Relaxed structures: P-3m1 Ta2C(0001) on P-3m1 CaMg2N2(0001)

9 cells of Ta2C(0001) on 7 of CaMg2N2(0001), with [1-210] along [5-4-10]; the film is strained by +0.1% and +0.1% in the plane and +0.0% along its normal. The learned potential PET-MAD placed the film on the substrate, for up to three pairs of terminations. DFT then relaxed up to 6 Å on each side of the interface, with the rest of the substrate held and the rest of the film rigid, and the same atoms of each slab alone.

The interface (27 C, 21 Ca, 42 Mg, 42 N and 54 Ta atoms), relaxed in r2SCAN+rVV10:
186
Lattice="-1.7616 9.1534 0 -7.0463 -6.1023 0 0 0 44.8" pbc="T T F"
Mg -7.046 -2.032 6.508
Mg -3.523 -2.032 6.508
Mg -5.285 1.019 6.508
Mg -1.761 1.019 6.508
Mg -7.046 4.07 6.508
Mg -3.523 4.07 6.508
Mg -1.761 7.121 6.508
N -7.046 -4.067 7.099
N -5.284 -1.016 7.099
N -1.761 -1.016 7.099
N -7.046 2.035 7.099
N -3.522 2.035 7.099
N -5.284 5.086 7.099
N -1.761 5.086 7.099
Ca -5.278 -3.047 8.701
Ca -7.04 0.004 8.701
Ca -3.516 0.004 8.701
Ca -8.801 3.055 8.701
Ca -5.278 3.055 8.701
Ca -1.755 3.055 8.701
Ca -3.516 6.106 8.701
N -7.045 -2.035 10.327
N -3.522 -2.034 10.327
N -5.284 1.017 10.327
N -1.761 1.017 10.327
N -7.045 4.068 10.327
N -3.522 4.068 10.327
N -1.761 7.119 10.327
Mg -7.046 -4.068 10.872
Mg -5.284 -1.017 10.872
Mg -1.761 -1.017 10.872
Mg -7.046 2.034 10.872
Mg -3.522 2.034 10.872
Mg -5.284 5.085 10.872
Mg -1.761 5.085 10.872
Mg -7.046 -2.034 12.561
Mg -3.523 -2.034 12.561
Mg -5.285 1.017 12.561
Mg -1.762 1.017 12.561
Mg -7.046 4.068 12.561
Mg -3.523 4.068 12.561
Mg -1.762 7.119 12.561
N -7.046 -4.068 13.12
N -5.285 -1.017 13.12
N -1.762 -1.017 13.12
N -7.046 2.034 13.12
N -3.523 2.034 13.12
N -5.285 5.085 13.12
N -1.762 5.085 13.12
Ca -5.285 -3.051 14.736
Ca -7.046 0 14.736
Ca -3.523 0 14.736
Ca 0 0 14.736
Ca -5.285 3.051 14.736
Ca -1.762 3.051 14.736
Ca -3.523 6.102 14.736
N -7.046 -2.034 16.353
N -3.523 -2.034 16.353
N -5.285 1.017 16.353
N -1.762 1.017 16.353
N -7.046 4.068 16.353
N -3.523 4.068 16.353
N -1.762 7.119 16.353
Mg -7.046 -4.068 16.911
Mg -5.285 -1.017 16.911
Mg -1.762 -1.017 16.911
Mg -7.046 2.034 16.911
Mg -3.523 2.034 16.911
Mg -5.285 5.085 16.911
Mg -1.762 5.085 16.911
Mg -7.058 -2.021 18.603
Mg -3.523 -2.033 18.638
Mg -5.294 1.023 18.61
Mg -1.745 1.022 18.605
Mg -7.045 4.057 18.609
Mg -3.528 4.053 18.603
Mg -1.751 7.127 18.608
N -7.045 2.035 19.143
N -7.041 -4.053 19.162
N -5.281 -1.02 19.186
N -1.766 -1.018 19.186
N -3.512 2.024 19.163
N -5.283 5.091 19.186
N -1.775 5.083 19.161
Ca -5.424 -3.118 20.756
Ca -7.011 -0.005 20.802
Ca -3.512 0.154 20.76
Ca -5.292 3.088 20.805
Ca -1.762 3.056 20.825
Ca -3.391 6.021 20.756
Ca -1.783 9.128 20.806
N -7.006 -2.01 22.319
N -5.236 1.033 22.268
N -1.765 0.972 22.324
N -7.079 4.101 22.269
N -3.559 4.102 22.318
N -1.768 7.079 22.266
Mg -7.032 2.031 23.011
Mg -7.099 -4.076 23.101
Mg -3.505 2.082 23.104
Mg -1.728 5.062 23.107
Mg -1.548 -1.003 23.204
Mg -5.404 -0.841 23.199
Mg -5.38 4.914 23.197
N -3.536 -2.021 23.632
Ta -3.569 -2.005 25.537
Ta -5.893 -4.076 25.971
Ta -6.58 -0.973 25.985
Ta -1.2 0.096 25.986
Ta -4.224 1.061 25.963
Ta -7.107 2.072 26.05
Ta -1.818 3.092 25.968
Ta -4.724 4.047 25.996
Ta -2.385 6.172 25.973
C -5.348 -2.345 27.107
C -3.002 -0.3 27.106
C -4.162 5.795 27.116
C -5.948 0.691 27.215
C -0.634 1.752 27.209
C -3.565 2.719 27.215
C -6.497 3.759 27.221
C -1.259 4.774 27.214
C -1.837 7.849 27.212
Ta -7.103 -2.681 28.427
Ta -4.737 -0.682 28.375
Ta -2.409 1.376 28.428
Ta -3.002 4.432 28.436
Ta -5.917 5.481 28.38
Ta -3.626 7.486 28.378
Ta -7.71 0.359 28.454
Ta -5.34 2.384 28.458
Ta -8.282 3.423 28.458
Ta -5.923 -4.009 30.869
Ta -3.574 -1.975 30.869
Ta -6.51 -0.958 30.869
Ta -1.225 0.059 30.869
Ta -4.161 1.076 30.869
Ta -7.097 2.093 30.869
Ta -1.813 3.11 30.869
Ta -4.749 4.127 30.869
Ta -2.4 6.161 30.869
C -5.336 -2.314 32.121
C -2.987 -0.28 32.121
C -5.923 0.737 32.121
C -0.638 1.754 32.121
C -3.574 2.771 32.121
C -6.51 3.788 32.121
C -1.226 4.806 32.121
C -4.162 5.823 32.121
C -1.813 7.857 32.121
Ta -7.097 -2.652 33.373
Ta -4.748 -0.618 33.373
Ta -7.684 0.399 33.373
Ta -2.4 1.416 33.373
Ta -5.336 2.433 33.373
Ta -8.272 3.45 33.373
Ta -2.987 4.468 33.373
Ta -5.923 5.485 33.373
Ta -3.574 7.519 33.373
Ta -5.921 -4.005 35.788
Ta -3.573 -1.971 35.788
Ta -6.509 -0.954 35.788
Ta -1.224 0.063 35.788
Ta -4.16 1.08 35.788
Ta -7.096 2.097 35.788
Ta -1.811 3.114 35.788
Ta -4.747 4.131 35.788
Ta -2.398 6.165 35.788
C -5.335 -2.31 37.029
C -2.986 -0.276 37.029
C -5.922 0.741 37.029
C -0.638 1.758 37.029
C -3.573 2.775 37.029
C -6.51 3.792 37.029
C -1.225 4.809 37.029
C -4.161 5.827 37.029
C -1.812 7.861 37.029
Ta -7.096 -2.649 38.294
Ta -4.748 -0.615 38.294
Ta -7.684 0.402 38.294
Ta -2.399 1.419 38.294
Ta -5.335 2.436 38.294
Ta -8.271 3.453 38.294
Ta -2.986 4.47 38.294
Ta -5.922 5.487 38.294
Ta -3.573 7.521 38.294

The strained slab of P-3m1 Ta2C(0001) alone (27 C and 54 Ta atoms), relaxed in r2SCAN+rVV10:
81
Lattice="-1.7616 9.1534 0 -7.0463 -6.1023 0 0 0 25.6" pbc="T T F"
Ta -5.929 -4.037 6.633
Ta -3.581 -2.002 6.633
Ta -6.517 -0.986 6.633
Ta -1.232 0.032 6.633
Ta -4.168 1.049 6.633
Ta -7.104 2.066 6.633
Ta -1.819 3.083 6.633
Ta -4.755 4.1 6.633
Ta -2.406 6.134 6.633
C -5.345 -2.349 7.854
C -2.996 -0.315 7.854
C -5.932 0.702 7.854
C -0.647 1.719 7.854
C -3.583 2.736 7.854
C -6.519 3.753 7.854
C -1.235 4.77 7.854
C -4.17 5.787 7.854
C -1.822 7.821 7.854
Ta -7.109 -2.697 9.095
Ta -4.761 -0.663 9.095
Ta -7.697 0.354 9.095
Ta -2.412 1.371 9.095
Ta -5.348 2.388 9.095
Ta -8.284 3.405 9.095
Ta -2.999 4.422 9.095
Ta -5.935 5.439 9.095
Ta -3.586 7.473 9.095
Ta -5.923 -4.018 11.549
Ta -3.574 -1.984 11.549
Ta -6.51 -0.967 11.549
Ta -1.226 0.05 11.549
Ta -4.162 1.067 11.549
Ta -7.097 2.084 11.549
Ta -1.813 3.101 11.549
Ta -4.749 4.118 11.549
Ta -2.4 6.152 11.549
C -5.336 -2.323 12.8
C -2.987 -0.289 12.8
C -5.923 0.728 12.8
C -0.638 1.745 12.8
C -3.574 2.762 12.8
C -6.51 3.779 12.8
C -1.226 4.796 12.8
C -4.162 5.813 12.8
C -1.813 7.847 12.8
Ta -7.097 -2.661 14.052
Ta -4.748 -0.627 14.052
Ta -7.684 0.39 14.052
Ta -2.4 1.407 14.052
Ta -5.336 2.424 14.052
Ta -8.272 3.441 14.052
Ta -2.987 4.458 14.052
Ta -5.923 5.475 14.052
Ta -3.574 7.509 14.052
Ta -5.922 -4.014 16.467
Ta -3.573 -1.98 16.467
Ta -6.509 -0.963 16.467
Ta -1.224 0.054 16.467
Ta -4.16 1.071 16.467
Ta -7.096 2.088 16.467
Ta -1.811 3.105 16.467
Ta -4.747 4.122 16.467
Ta -2.398 6.156 16.467
C -5.335 -2.319 17.709
C -2.986 -0.285 17.709
C -5.922 0.732 17.709
C -0.638 1.749 17.709
C -3.574 2.766 17.709
C -6.51 3.783 17.709
C -1.225 4.8 17.709
C -4.161 5.817 17.709
C -1.812 7.851 17.709
Ta -7.096 -2.659 18.973
Ta -4.748 -0.625 18.973
Ta -7.684 0.392 18.973
Ta -2.399 1.409 18.973
Ta -5.335 2.426 18.973
Ta -8.271 3.443 18.973
Ta -2.986 4.461 18.973
Ta -5.922 5.478 18.973
Ta -3.573 7.512 18.973
